Relaxed point defects in Zr8C2O (C2/m)

Each is one defect in a periodic cell, named by the atoms that it adds and removes. Nearby atoms may have rearranged, and its site needn't be the most stable one. Unless it was free, the lattice is the bulk crystal's, which may come from another functional.

One interstitial He atom (C10HeO5Zr40), relaxed in r2SCAN with the lattice free:
56
Lattice="0.023 7.753 -4.9457 10.4641 -0.0724 0.0161 -5.051 -3.8331 -9.8841" pbc="T T T"
O 5.439 3.842 -14.794
Zr -4.016 2.301 -13.594
Zr -0.938 3.86 -13.583
C 1.374 3.909 -13.537
Zr 3.583 3.984 -13.519
Zr -3.243 3.824 -11.158
Zr -0.964 -1.644 -11.052
Zr 2.012 -0.131 -11.139
C 4.224 -0.05 -11.119
Zr -3.919 0.081 -11.089
Zr -0.857 1.645 -11.071
C -1.034 3.883 -11.128
Zr 1.28 3.922 -11.083
Zr 4.235 2.189 -11.039
O 0.159 0.014 -9.867
O 5.36 3.843 -9.859
Zr -3.935 -2.187 -8.695
Zr 1.297 1.658 -8.688
Zr 6.364 2.221 -8.679
Zr -1.007 3.856 -8.657
Zr 6.482 5.502 -8.679
Zr 1.173 -1.615 -8.649
Zr 4.238 -0.08 -8.644
C 6.571 -0.007 -8.582
Zr -1.684 0.093 -8.593
C 1.303 3.898 -8.597
Zr 3.51 3.967 -8.573
Zr 1.138 6.13 -8.65
Zr 1.959 -0.129 -6.201
C 4.155 -0.053 -6.184
Zr 7.126 3.773 -6.194
C -1.107 3.854 -6.188
Zr 4.315 -2.299 -6.123
Zr -1.023 -1.635 -6.092
Zr 6.419 -0.09 -6.147
Zr -0.818 1.621 -6.149
Zr 4.172 2.186 -6.097
Zr 1.216 3.925 -6.144
Zr 4.277 5.477 -6.13
Zr 9.361 6.017 -6.08
He 7.683 1.787 -5.967
O 0.121 0.002 -4.907
O 5.278 3.872 -4.897
Zr 4.176 -0.08 -3.691
C 6.511 0.007 -3.671
Zr 1.238 1.66 -3.73
Zr 6.253 2.24 -3.662
Zr 9.391 3.77 -3.666
C 1.221 3.897 -3.655
Zr 6.414 5.509 -3.726
Zr 8.725 0.039 -3.605
Zr 3.43 4 -3.635
Zr 1.866 -0.131 -1.256
C 4.075 -0.048 -1.239
Zr 6.389 0.002 -1.189
Zr 9.464 1.55 -1.178
